Relaxed point defects in B12SiC2 (Cm)

Each is one defect in a periodic cell, named by the atoms that it adds and removes. Nearby atoms may have rearranged, and its site needn't be the most stable one. Unless it was free, the lattice is the bulk crystal's, which may come from another functional.

One interstitial Si atom (B96C16Si9, charge -2), loosely relaxed in r2SCAN:
121
Lattice="-8.8927 -5.6982 -0.0002 8.8927 -5.6982 0.0002 -5.7198 0 9.4186" pbc="T T T"
B -4.442 -8.551 0.009
B 0.943 -9.856 0.557
B 0.91 -7.182 0.595
B 5.367 -7.07 0.554
B -3.538 -7.044 0.631
B -3.55 -4.398 0.585
B 5.374 -4.343 0.568
B 0.912 -4.184 0.605
B 0.928 -1.491 0.574
B -0.513 -10.406 1.415
B 3.888 -7.625 1.433
B -4.996 -3.766 1.44
B -0.5 -0.877 1.401
B -1.966 -9.473 1.519
B -4.989 -7.644 1.473
B -1.977 -7.568 1.548
B -6.422 -6.66 1.535
B -0.534 -6.605 1.472
B 2.461 -6.644 1.54
B -0.533 -4.781 1.47
B -6.421 -4.719 1.503
B 3.908 -3.779 1.458
B -1.976 -1.925 1.54
B 2.46 -4.721 1.551
B -1.974 -3.844 1.562
B -3.461 -10.009 2.322
B -7.909 -7.164 2.344
B -7.887 -4.149 2.326
B -3.519 -1.434 2.306
B 0.965 -7.162 2.376
B -3.496 -7.09 2.376
B -3.517 -4.357 2.36
B 0.937 -4.182 2.391
B -4.348 -8.571 2.841
B -8.783 -5.608 2.802
B -4.387 -2.864 2.817
B -2.572 -8.526 2.938
B -7.039 -5.666 2.922
B 0.118 -5.686 2.852
B 1.9 -5.679 2.95
B -2.637 -2.94 2.976
C 5.39 -5.722 3.133
C 0.867 -8.509 3.234
C -3.628 -5.718 3.263
C 0.747 -2.798 3.253
Si -1.552 -0.763 3.471
B -0.697 -2.503 3.748
B -4.956 -5.708 3.834
B -0.381 -8.884 4.019
B 4.211 -5.767 4.055
C -1.871 -8.528 4.381
C -6.297 -5.679 4.397
C 2.725 -5.692 4.376
Si -5.3 -8.548 4.534
Si -0.835 -5.714 4.534
C -1.956 -2.951 4.485
Si -5.259 -2.837 4.549
B 1.633 -8.516 4.685
B -2.864 -5.726 4.737
B 1.551 -2.837 4.678
B -2.935 -0.028 4.765
Si -9.302 -4.95 4.894
B -2.175 -9.859 5.23
B -1.967 -7.222 5.283
B -6.411 -7.037 5.293
B 2.521 -7.027 5.295
B 2.51 -4.358 5.291
B -6.352 -4.336 5.308
B -1.98 -4.252 5.329
B -2.022 -1.546 5.324
B 1.035 -3.774 6.149
B -3.431 -10.418 6.18
B -7.871 -7.633 6.15
B 1.057 -7.621 6.166
B -9.295 -6.655 6.206
B -0.403 -6.685 6.25
B -3.409 -6.636 6.185
B -3.4 -4.81 6.197
B -0.411 -4.746 6.248
B -7.765 -3.748 6.191
B -3.461 -0.936 6.195
B -4.869 -9.479 6.275
B -4.87 -7.565 6.252
B -4.809 -3.821 6.263
B -4.84 -1.893 6.273
B -8.969 -4.847 6.816
B -10.719 -4.254 7.028
B -6.37 -10.003 7.063
B -10.809 -7.176 7.064
B -1.91 -7.199 7.065
B -6.384 -7.029 7.076
B -6.27 -4.329 7.092
B -1.912 -4.247 7.085
B -6.34 -1.357 7.07
B -7.238 -8.532 7.53
B -11.726 -5.714 7.52
B -7.159 -2.828 7.55
B -5.48 -8.516 7.647
B -2.773 -5.725 7.566
B -1.01 -5.717 7.642
B -5.425 -2.838 7.654
B -10.005 -5.751 7.779
C -2.015 -8.578 7.939
C 2.418 -5.68 7.946
C -6.542 -5.666 7.978
C -2.03 -2.861 7.953
B -8.097 -5.497 8.151
B -3.355 -8.575 8.495
B 1.077 -5.693 8.502
B -3.362 -2.824 8.526
C -4.69 -8.511 9.086
C -0.247 -5.709 9.106
C -4.693 -2.837 9.118
Si -8.141 -8.496 9.238
C -9.232 -5.756 9.18
Si -12.573 -5.691 9.22
Si -8.129 -2.908 9.231
Si -3.718 -5.69 9.254
B -5.703 -11.364 9.394
B -5.763 -5.695 9.405
B -10.165 -2.864 9.404

One interstitial Si atom (B96C16Si9, charge -4), loosely relaxed in r2SCAN:
121
Lattice="-8.8927 -5.6982 -0.0002 8.8927 -5.6982 0.0002 -5.7198 0 9.4186" pbc="T T T"
B 5.352 -6.955 0.543
B -3.521 -4.287 0.538
B 0.915 -9.896 0.586
B 0.943 -7.218 0.552
B -3.527 -7.024 0.565
B 5.353 -4.323 0.612
B 0.926 -4.196 0.566
B 0.911 -1.494 0.609
B 3.909 -7.575 1.393
B -0.514 -6.665 1.419
B -0.51 -4.792 1.382
B -4.993 -3.722 1.412
B -0.537 -10.462 1.453
B -1.982 -9.504 1.532
B -4.989 -7.59 1.455
B -1.977 -7.6 1.508
B 2.469 -6.656 1.493
B -6.427 -4.732 1.537
B 2.463 -4.725 1.528
B -1.974 -3.742 1.486
B 3.903 -3.728 1.462
B -1.976 -1.826 1.521
B -0.535 -0.888 1.454
B -6.437 -6.663 1.559
B 1.01 -7.236 2.325
B -3.476 -7.04 2.332
B 5.392 -6.998 2.305
B -3.511 -4.218 2.275
B 0.968 -4.231 2.339
B -3.503 -9.977 2.363
B -7.976 -7.202 2.394
B -7.929 -4.219 2.37
B -4.349 -8.498 2.832
B 0.105 -5.776 2.806
B -8.784 -5.689 2.84
B -4.391 -2.733 2.766
B -2.574 -8.547 2.923
B 1.857 -5.729 2.917
B -2.651 -2.736 2.932
B -6.996 -5.701 2.969
C -3.486 -5.631 3.133
C 0.877 -8.578 3.235
C 5.269 -5.657 3.233
C 0.71 -2.906 3.253
Si -1.617 -5.012 3.503
B -0.752 -3.233 3.733
B 3.948 -5.745 3.819
B -0.364 -8.205 4.026
B -4.733 -5.159 4.05
C -1.869 -8.554 4.363
C -6.204 -5.7 4.405
C 2.612 -5.749 4.39
Si -5.31 -8.527 4.516
Si -9.733 -5.674 4.525
Si -5.157 -3.15 4.476
C -1.987 -2.737 4.46
B -2.872 -11.365 4.717
B -7.197 -2.901 4.681
B 1.538 -2.87 4.67
B -3.042 -5.627 4.766
Si -0.386 -6.443 4.894
B -2.173 -7.19 5.189
B -1.981 -9.863 5.268
B 2.569 -7.125 5.289
B -6.39 -7.031 5.271
B 2.493 -4.374 5.278
B -2.05 -4.143 5.31
B -1.985 -1.44 5.304
B -6.47 -4.416 5.359
B -7.86 -7.627 6.138
B 1.021 -3.768 6.141
B -3.426 -10.458 6.164
B -4.876 -9.528 6.234
B 1.155 -7.639 6.179
B -9.308 -6.656 6.239
B -3.44 -6.65 6.161
B -3.501 -4.781 6.218
B -9.317 -4.707 6.244
B -0.412 -4.737 6.186
B -7.862 -3.77 6.186
B -4.825 -1.938 6.193
B -3.419 -0.902 6.171
B -4.874 -7.61 6.253
B -4.883 -3.836 6.357
B -0.055 -6.537 6.818
B -6.376 -7.095 7.05
B -1.808 -7.124 6.995
B -10.824 -4.197 7.047
B -1.926 -4.214 7.046
B -10.818 -7.148 7.065
B 2.51 -4.371 7.064
B -6.388 -4.344 7.101
B -6.264 -1.385 7.066
B -7.238 -8.567 7.519
B -11.687 -5.674 7.546
B -2.818 -5.692 7.519
B -5.48 -8.574 7.629
B -9.921 -5.673 7.629
B -7.176 -2.859 7.556
B -5.432 -2.859 7.66
B -1.102 -5.616 7.756
C -2.021 -8.508 7.905
C -2.052 -2.831 7.942
C -6.492 -5.738 7.956
C 2.373 -5.737 7.963
B 0.819 -5.919 8.143
B -3.352 -8.5 8.475
B -7.829 -5.676 8.506
B -3.406 -2.873 8.479
C -4.684 -8.565 9.074
C -9.159 -5.658 9.094
C -0.326 -5.599 9.148
C -4.703 -2.835 9.132
Si -8.15 -8.574 9.225
Si -3.68 -5.69 9.209
Si -8.134 -2.737 9.191
Si -12.605 -5.7 9.254
B -10.174 -8.52 9.414
B -1.275 -8.501 9.373
B -5.706 -5.722 9.392
B 3.139 -5.687 9.392

One interstitial Si atom (B96C16Si9, charge +3, atomic moments summing to 0.6 μB), loosely relaxed in r2SCAN:
121
Lattice="-8.8927 -5.6982 -0.0002 8.8927 -5.6982 0.0002 -5.7198 0 9.4186" pbc="T T T"
B 4.401 -8.537 0.011
B -8.895 -5.698 0.009
Si -1.921 -5.455 0.035
B 4.408 -2.882 0.034
B 0.893 -9.89 0.596
B 0.918 -7.213 0.563
B -3.654 -7.094 0.642
B 5.335 -7.025 0.594
B -3.72 -4.37 0.632
B 5.339 -4.373 0.604
B 0.942 -4.166 0.574
B 0.904 -1.497 0.601
B -0.55 -6.623 1.423
B -0.515 -4.764 1.442
B -0.563 -10.477 1.462
B -1.996 -9.526 1.542
B -5.047 -7.679 1.52
B -2.047 -7.591 1.519
B 3.889 -7.602 1.468
B 2.438 -6.673 1.543
B -2.042 -3.82 1.508
B 3.889 -3.798 1.494
B -5.057 -3.724 1.521
B -1.991 -1.887 1.514
B -0.554 -0.926 1.459
B -6.45 -6.681 1.568
B -6.462 -4.718 1.565
B 2.442 -4.73 1.552
B -3.491 -10.04 2.378
B -7.956 -7.177 2.371
B 0.941 -7.188 2.354
B -3.531 -7.091 2.396
B -3.544 -4.324 2.394
B -7.966 -4.223 2.363
B 0.954 -4.197 2.369
B -3.481 -1.364 2.366
B -8.822 -5.701 2.844
B 0.057 -5.701 2.82
B -4.353 -2.816 2.84
B -4.367 -8.579 2.87
B -7.065 -5.698 2.942
B 1.816 -5.695 2.937
B -2.598 -2.852 2.942
B -2.603 -8.557 2.952
C 0.81 -8.544 3.242
C -3.633 -5.703 3.256
C 5.311 -5.706 3.27
C 0.827 -2.852 3.251
B -0.535 -8.551 3.801
B -4.975 -5.714 3.808
B 3.962 -5.689 3.824
B -0.491 -2.842 3.847
C -1.848 -8.553 4.417
C -6.304 -5.705 4.397
C 2.601 -5.689 4.375
C -1.842 -2.844 4.393
Si -0.845 -5.703 4.538
Si -5.245 -2.809 4.519
Si -5.275 -8.551 4.565
Si -9.687 -5.71 4.578
B 1.609 -8.529 4.666
B -11.715 -5.689 4.732
B -2.864 -5.7 4.712
B 1.591 -2.855 4.715
B -6.323 -4.339 5.227
B -1.946 -9.871 5.326
B -1.956 -7.206 5.302
B -6.41 -7.042 5.299
B 2.499 -7.02 5.286
B 2.498 -4.356 5.304
B -1.935 -4.188 5.295
B -1.942 -1.509 5.315
B -7.759 -3.734 6.103
B -3.395 -10.468 6.192
B -7.857 -7.642 6.172
B 1.053 -7.607 6.158
B -3.409 -6.612 6.173
B -3.374 -4.767 6.161
B -0.386 -4.734 6.246
B -4.761 -3.763 6.219
B 1.048 -3.779 6.17
B -4.826 -1.851 6.242
B -3.385 -0.909 6.176
B -4.843 -9.515 6.274
B -4.856 -7.565 6.267
B -9.289 -6.715 6.289
B -0.399 -6.677 6.251
B -9.241 -4.814 6.371
B -6.178 -4.298 7.004
B -6.356 -10.026 7.08
B -10.803 -7.195 7.091
B -1.91 -7.181 7.069
B -6.388 -7.065 7.061
B -10.808 -4.222 7.103
B -1.887 -4.22 7.066
B -6.324 -1.33 7.057
B -2.752 -5.693 7.53
B -7.799 -4.667 7.538
B -7.187 -2.825 7.543
B -7.236 -8.545 7.55
B -11.678 -5.7 7.558
B -1 -5.701 7.638
B -5.416 -2.803 7.641
B -5.476 -8.54 7.655
B -9.92 -5.738 7.734
C -6.483 -5.65 7.879
C -2.053 -8.546 7.964
C 2.414 -5.699 7.965
C -2.027 -2.867 7.963
B -3.405 -8.558 8.497
B 1.08 -5.697 8.535
B -3.346 -2.841 8.545
C -4.726 -8.549 9.108
C -0.263 -5.703 9.105
C -4.694 -2.83 9.105
Si -8.192 -8.565 9.235
C -9.383 -5.752 9.238
Si -3.618 -5.695 9.247
Si -8.208 -2.855 9.207
Si -12.585 -5.696 9.27
B -5.627 -5.676 9.359

One interstitial Si atom (B96C16Si9, charge +1, atomic moments summing to 0.5 μB), loosely relaxed in r2SCAN:
121
Lattice="-8.8927 -5.6982 -0.0002 8.8927 -5.6982 0.0002 -5.7198 0 9.4186" pbc="T T T"
B 4.416 -8.548 0.014
B 4.412 -2.885 0.036
B -0.005 -0.004 0.011
B 0.89 -9.897 0.599
B 0.909 -7.217 0.569
B 5.336 -7.052 0.607
B 5.348 -4.382 0.6
B 0.931 -4.179 0.571
B 0.897 -1.502 0.603
B -3.649 -7.098 0.656
B -3.746 -4.39 0.659
B -0.563 -6.645 1.436
B -0.541 -4.789 1.429
B -0.569 -10.483 1.466
B -2.004 -9.533 1.547
B -5.045 -7.689 1.52
B -2.036 -7.609 1.54
B 3.89 -7.603 1.474
B -2.06 -3.826 1.52
B 3.887 -3.808 1.49
B -5.065 -3.733 1.527
B -2.012 -1.903 1.501
B -0.568 -0.933 1.46
B -6.456 -6.688 1.57
B 2.439 -6.673 1.553
B -6.471 -4.724 1.567
B 2.437 -4.737 1.551
B -3.499 -10.053 2.376
B -7.966 -7.179 2.372
B 0.933 -7.19 2.357
B -3.53 -7.105 2.4
B -3.554 -4.328 2.405
B -7.974 -4.228 2.367
B 0.939 -4.206 2.362
B -3.492 -1.375 2.367
B 0.054 -5.708 2.817
B -4.364 -2.824 2.845
B -4.372 -8.593 2.868
B -2.61 -8.566 2.95
B -8.835 -5.704 2.855
B -7.074 -5.701 2.945
B 1.815 -5.695 2.938
B -2.605 -2.856 2.94
C 0.808 -8.55 3.25
C -3.636 -5.715 3.265
C 5.3 -5.716 3.261
C 0.818 -2.857 3.251
B -0.535 -8.565 3.819
B -4.978 -5.705 3.813
B 3.964 -5.717 3.834
B -0.503 -2.834 3.842
C -1.86 -8.55 4.414
C -6.307 -5.7 4.397
C 2.597 -5.674 4.372
C -1.845 -2.841 4.399
Si -0.843 -5.702 4.537
Si -5.246 -2.798 4.507
Si -5.279 -8.561 4.559
Si -9.695 -5.667 4.607
B 1.62 -8.523 4.672
B -11.741 -5.697 4.728
B -2.862 -5.701 4.717
B 1.587 -2.852 4.718
B -6.323 -4.326 5.235
B -1.984 -9.885 5.297
B -1.955 -7.205 5.3
B -6.407 -7.043 5.294
B 2.515 -7.011 5.268
B 2.494 -4.352 5.307
B -1.935 -4.186 5.297
B -1.93 -1.492 5.312
B 1.071 -7.592 6.137
B -7.785 -3.724 6.1
B -3.394 -10.463 6.18
B -7.857 -7.632 6.179
B -0.388 -6.671 6.244
B -3.405 -6.614 6.174
B -3.372 -4.765 6.165
B -0.387 -4.732 6.248
B 1.048 -3.771 6.176
B -4.754 -3.749 6.214
B -4.812 -1.838 6.225
B -3.392 -0.904 6.164
B -4.843 -9.515 6.269
B -4.849 -7.577 6.254
B -9.285 -6.693 6.306
B -9.176 -4.797 6.427
B -6.137 -4.306 7.002
B -6.304 -1.318 7.027
B -6.357 -10.018 7.082
B -10.809 -7.185 7.093
B -1.902 -7.184 7.068
B -6.368 -7.058 7.053
B -10.782 -4.235 7.091
B -1.888 -4.222 7.07
B -2.752 -5.698 7.536
B -7.174 -2.754 7.549
B -7.23 -8.535 7.554
B -11.68 -5.709 7.555
B -0.996 -5.708 7.64
B -7.721 -4.559 7.602
B -5.401 -2.789 7.622
B -5.47 -8.54 7.65
B -9.933 -5.747 7.749
C -6.413 -5.657 7.858
C -2.047 -8.55 7.958
C 2.421 -5.695 7.957
C -2.03 -2.868 7.965
B -3.387 -8.564 8.508
B 1.088 -5.731 8.533
B -3.355 -2.84 8.536
C -4.716 -8.556 9.107
C -0.254 -5.723 9.108
C -4.695 -2.831 9.106
Si -8.185 -8.552 9.246
Si -8.192 -2.893 9.165
C -9.388 -5.771 9.26
Si -12.587 -5.704 9.266
Si -3.637 -5.704 9.253
Si -7.673 -5.267 9.315
B -5.649 -5.694 9.357

One interstitial Si atom (B96C16Si9, charge -1, atomic moments summing to 0.6 μB), loosely relaxed in r2SCAN:
121
Lattice="-8.8927 -5.6982 -0.0002 8.8927 -5.6982 0.0002 -5.7198 0 9.4186" pbc="T T T"
B -4.436 -8.55 0.014
B 0.945 -9.858 0.556
B 0.898 -7.183 0.594
B 5.358 -7.062 0.559
B -3.532 -7.043 0.632
B -3.542 -4.387 0.592
B 5.377 -4.343 0.577
B 0.905 -4.183 0.6
B 0.934 -1.5 0.57
B -0.51 -10.407 1.414
B 3.88 -7.622 1.437
B -4.997 -3.765 1.444
B -0.495 -0.881 1.394
B -1.96 -9.475 1.531
B -4.982 -7.644 1.477
B -6.415 -6.664 1.535
B -0.54 -6.603 1.474
B 2.451 -6.646 1.537
B -0.538 -4.777 1.471
B -6.419 -4.72 1.504
B 2.458 -4.722 1.545
B 3.91 -3.78 1.461
B -1.989 -1.927 1.535
B -1.975 -7.568 1.558
B -1.98 -3.844 1.57
B -3.457 -10.007 2.333
B -7.896 -7.178 2.339
B -7.884 -4.153 2.321
B -3.529 -1.429 2.316
B 0.957 -7.164 2.376
B -3.491 -7.088 2.385
B -3.524 -4.36 2.367
B 0.941 -4.187 2.387
B -4.343 -8.571 2.848
B -8.78 -5.63 2.789
B -4.395 -2.865 2.824
B -7.036 -5.673 2.921
B 0.112 -5.684 2.852
B 1.89 -5.68 2.938
B -2.564 -8.531 2.954
B -2.648 -2.949 2.991
C 0.86 -8.515 3.226
C 5.402 -5.713 3.173
C 0.767 -2.809 3.248
C -3.629 -5.718 3.27
Si -1.564 -0.854 3.359
B -0.668 -2.526 3.746
B -4.959 -5.709 3.842
B -0.378 -8.905 4.009
B 4.159 -5.751 3.985
C -1.853 -8.524 4.412
C -6.303 -5.68 4.399
C 2.712 -5.692 4.374
Si -5.295 -8.544 4.537
Si -0.832 -5.707 4.538
C -1.941 -2.95 4.485
Si -5.273 -2.847 4.55
B 1.61 -8.524 4.69
B -2.862 -5.722 4.742
B 1.559 -2.842 4.678
B -11.696 -5.69 4.765
Si -9.332 -5.029 4.768
B -2.17 -9.806 5.29
B -1.955 -7.209 5.297
B -6.406 -7.039 5.291
B 2.517 -7.027 5.294
B 2.51 -4.354 5.29
B -6.367 -4.34 5.312
B -1.982 -4.247 5.338
B -1.982 -1.543 5.329
B -7.862 -7.632 6.149
B -3.426 -10.439 6.208
B 1.052 -7.611 6.169
B -9.288 -6.662 6.199
B -3.405 -6.632 6.19
B -3.403 -4.807 6.201
B 1.035 -3.772 6.151
B -7.782 -3.743 6.205
B -3.421 -0.933 6.191
B -4.864 -9.486 6.27
B -4.863 -7.564 6.254
B -0.403 -6.675 6.259
B -0.411 -4.74 6.254
B -4.816 -3.821 6.263
B -4.832 -1.884 6.259
B -9.066 -4.815 6.692
B -6.368 -10.005 7.062
B -10.807 -7.179 7.073
B -1.908 -7.187 7.076
B -6.381 -7.033 7.07
B -6.289 -4.323 7.086
B -10.766 -4.229 7.068
B -1.913 -4.241 7.092
B -6.335 -1.351 7.066
B -7.233 -8.532 7.531
B -11.706 -5.708 7.539
B -5.477 -8.518 7.646
B -2.775 -5.718 7.57
B -7.164 -2.82 7.552
B -5.425 -2.835 7.649
B -1.011 -5.708 7.651
B -9.972 -5.739 7.764
C 2.418 -5.678 7.945
C -2.025 -8.56 7.96
C -6.56 -5.665 7.963
C -2.024 -2.856 7.961
B -8.098 -5.535 8.169
B -3.368 -8.554 8.509
B 1.073 -5.69 8.498
B -3.357 -2.83 8.532
C -4.702 -8.513 9.09
C -0.246 -5.705 9.114
C -4.693 -2.841 9.112
Si -8.133 -8.503 9.245
Si -12.572 -5.695 9.229
C -9.221 -5.744 9.177
Si -3.727 -5.689 9.247
Si -8.131 -2.896 9.235
B -5.706 -11.363 9.391
B -5.778 -5.691 9.405
B -10.166 -2.856 9.414

One interstitial Si atom (B96C16Si9, charge -3, atomic moments summing to 0.5 μB), loosely relaxed in r2SCAN:
121
Lattice="-8.8927 -5.6982 -0.0002 8.8927 -5.6982 0.0002 -5.7198 0 9.4186" pbc="T T T"
B 4.448 -2.859 0.01
B 5.377 -7.082 0.549
B 0.945 -9.859 0.561
B 0.916 -7.183 0.595
B -3.537 -7.051 0.629
B -3.545 -4.41 0.573
B 5.375 -4.349 0.574
B 0.912 -4.186 0.612
B 0.933 -1.489 0.575
B -0.511 -10.41 1.421
B 3.899 -7.634 1.427
B -4.987 -3.779 1.43
B -0.5 -0.882 1.398
B -1.967 -9.479 1.52
B -4.987 -7.65 1.475
B -1.978 -7.575 1.543
B -6.42 -6.661 1.538
B -0.533 -6.61 1.468
B 2.467 -6.646 1.546
B -0.533 -4.788 1.466
B -6.418 -4.722 1.505
B 3.91 -3.786 1.465
B -1.969 -1.935 1.512
B 2.459 -4.722 1.561
B -1.972 -3.854 1.551
B -3.463 -10.027 2.336
B -7.91 -7.159 2.345
B -3.506 -4.365 2.343
B -7.884 -4.15 2.331
B -3.501 -1.446 2.292
B 0.967 -7.163 2.377
B -3.496 -7.097 2.376
B 0.93 -4.182 2.398
B -4.344 -8.578 2.843
B -8.785 -5.611 2.808
B -4.38 -2.888 2.801
B -2.569 -8.53 2.936
B -7.037 -5.661 2.926
B 0.115 -5.69 2.851
B 1.898 -5.682 2.966
B -2.635 -2.937 2.958
C 5.405 -5.734 3.142
C 0.872 -8.507 3.238
C -3.624 -5.72 3.255
C 0.735 -2.79 3.257
Si -1.583 -0.726 3.492
B -0.715 -2.479 3.744
B -4.95 -5.681 3.832
B -0.373 -8.88 4.027
B 4.179 -6.057 4.038
C -1.868 -8.527 4.379
C -6.288 -5.657 4.4
C 2.703 -5.69 4.398
Si -5.3 -8.561 4.531
Si -0.834 -5.713 4.536
C -1.963 -2.948 4.48
Si -5.22 -2.702 4.531
B 1.658 -8.503 4.688
B -2.865 -5.721 4.734
B 1.548 -2.828 4.679
B 5.918 -5.74 4.772
Si -9.29 -4.948 4.899
B -2.172 -9.872 5.217
B -1.971 -7.22 5.282
B -6.401 -7.028 5.29
B 2.465 -6.995 5.331
B 2.508 -4.359 5.285
B -6.33 -4.294 5.298
B -1.981 -4.248 5.324
B -2.035 -1.541 5.323
B 1.038 -3.764 6.149
B -3.431 -10.425 6.177
B -7.868 -7.623 6.151
B -4.87 -7.563 6.246
B 1.044 -7.62 6.184
B -9.294 -6.653 6.204
B -3.414 -6.629 6.182
B -3.406 -4.796 6.192
B -0.411 -4.74 6.247
B -4.812 -3.789 6.239
B -7.752 -3.747 6.186
B -3.481 -0.916 6.21
B -4.867 -9.48 6.271
B -0.41 -6.682 6.255
B -4.859 -1.868 6.316
B -8.958 -4.843 6.822
B -10.712 -4.257 7.019
B -6.369 -9.996 7.062
B -10.81 -7.174 7.059
B -1.918 -7.193 7.064
B -6.381 -7.023 7.074
B -6.263 -4.317 7.083
B -1.915 -4.242 7.082
B -6.364 -1.351 7.09
B -7.235 -8.523 7.531
B -11.714 -5.705 7.527
B -5.477 -8.512 7.643
B -2.779 -5.717 7.563
B -1.015 -5.713 7.642
B -7.165 -2.833 7.557
B -5.426 -2.832 7.661
B -9.996 -5.758 7.774
C -2.016 -8.577 7.93
C -6.53 -5.658 7.973
C 2.414 -5.666 7.956
C -2.035 -2.858 7.954
B -8.086 -5.481 8.155
B -3.351 -8.581 8.493
B 1.075 -5.697 8.511
B -3.378 -2.817 8.51
C -4.686 -8.513 9.086
C -0.252 -5.714 9.106
C -4.696 -2.842 9.128
Si -8.142 -8.503 9.236
C -9.226 -5.768 9.173
Si -12.566 -5.691 9.223
Si -8.128 -2.931 9.218
Si -3.714 -5.688 9.259
B -5.698 -11.361 9.397
B -5.757 -5.697 9.403
B -10.164 -2.872 9.397

One interstitial Si atom (B96C16Si9, charge -5, atomic moments summing to 0.5 μB), loosely relaxed in r2SCAN:
121
Lattice="-8.8927 -5.6982 -0.0002 8.8927 -5.6982 0.0002 -5.7198 0 9.4186" pbc="T T T"
B 5.346 -6.948 0.542
B -3.519 -4.28 0.536
B 0.913 -9.896 0.584
B 0.921 -7.218 0.562
B -3.528 -7.021 0.565
B 5.352 -4.318 0.61
B 0.912 -4.204 0.578
B 0.916 -1.503 0.607
B 3.908 -7.576 1.394
B -0.519 -6.653 1.436
B -0.509 -4.793 1.385
B -4.99 -3.72 1.409
B -0.54 -10.465 1.452
B -1.984 -9.5 1.531
B -4.993 -7.589 1.451
B -1.98 -7.59 1.516
B 2.471 -6.653 1.49
B -6.429 -4.731 1.539
B 2.461 -4.729 1.52
B -1.969 -3.746 1.489
B 3.898 -3.728 1.456
B -1.975 -1.83 1.515
B -0.536 -0.892 1.45
B -6.442 -6.664 1.56
B 1.007 -7.236 2.323
B -3.489 -7.034 2.334
B 5.398 -6.999 2.3
B -3.504 -4.22 2.274
B 0.975 -4.243 2.348
B -3.504 -9.974 2.36
B -7.981 -7.207 2.394
B -7.936 -4.222 2.37
B -4.354 -8.498 2.829
B 0.117 -5.776 2.828
B -8.792 -5.692 2.836
B -4.382 -2.731 2.766
B -2.58 -8.542 2.923
B 1.875 -5.728 2.907
B -2.645 -2.739 2.927
B -7.009 -5.704 2.97
C -3.535 -5.626 3.136
C 0.87 -8.58 3.238
C 5.276 -5.656 3.229
C 0.712 -2.912 3.256
Si -1.611 -5.064 3.553
B -0.746 -3.256 3.744
B 3.951 -5.751 3.807
B -0.376 -8.191 4.023
B -4.776 -5.164 4.036
C -1.874 -8.545 4.361
C -6.23 -5.705 4.412
C 2.621 -5.75 4.389
Si -5.309 -8.525 4.519
Si -9.732 -5.668 4.527
Si -5.163 -3.159 4.468
C -1.984 -2.736 4.454
B -2.871 -11.362 4.716
B -7.2 -2.905 4.684
B 1.541 -2.871 4.67
B -3.081 -5.624 4.767
Si -0.314 -6.411 4.872
B -2.143 -7.163 5.168
B -1.982 -9.855 5.269
B 2.576 -7.13 5.287
B -6.399 -7.035 5.272
B 2.498 -4.374 5.275
B -2.076 -4.134 5.312
B -1.98 -1.438 5.3
B -6.479 -4.419 5.364
B -7.859 -7.629 6.14
B 1.025 -3.772 6.135
B -3.425 -10.458 6.165
B -4.874 -9.531 6.234
B 1.161 -7.639 6.18
B -9.306 -6.652 6.236
B -3.425 -6.643 6.162
B -3.499 -4.779 6.224
B -9.32 -4.7 6.246
B -0.398 -4.747 6.171
B -7.862 -3.765 6.195
B -4.824 -1.941 6.191
B -3.416 -0.904 6.169
B -4.86 -7.612 6.257
B -4.879 -3.833 6.357
B -0.06 -6.554 6.824
B -1.787 -7.122 6.99
B -1.892 -4.213 7.034
B -1.939 -9.886 7.052
B -10.815 -7.148 7.064
B -6.373 -7.099 7.052
B 2.51 -4.375 7.064
B -6.386 -4.345 7.103
B -6.26 -1.39 7.068
B -7.238 -8.571 7.518
B -11.686 -5.674 7.546
B -2.815 -5.696 7.521
B -5.482 -8.574 7.633
B -9.922 -5.669 7.628
B -7.166 -2.862 7.561
B -5.421 -2.864 7.665
B -1.105 -5.604 7.755
C -2.035 -8.495 7.903
C -2.034 -2.832 7.933
C -6.489 -5.743 7.958
C 2.369 -5.741 7.961
B 0.809 -5.936 8.144
B -3.388 -8.399 8.454
B -7.822 -5.67 8.515
B -3.378 -2.953 8.495
C -4.704 -8.563 9.084
C -9.157 -5.654 9.093
C -0.328 -5.591 9.148
C -4.691 -2.848 9.136
Si -8.147 -8.568 9.227
Si -3.676 -5.695 9.196
Si -8.136 -2.727 9.184
Si -12.607 -5.699 9.253
B -10.171 -8.52 9.41
B -1.28 -8.494 9.367
B -5.697 -5.732 9.397
B 3.138 -5.691 9.39
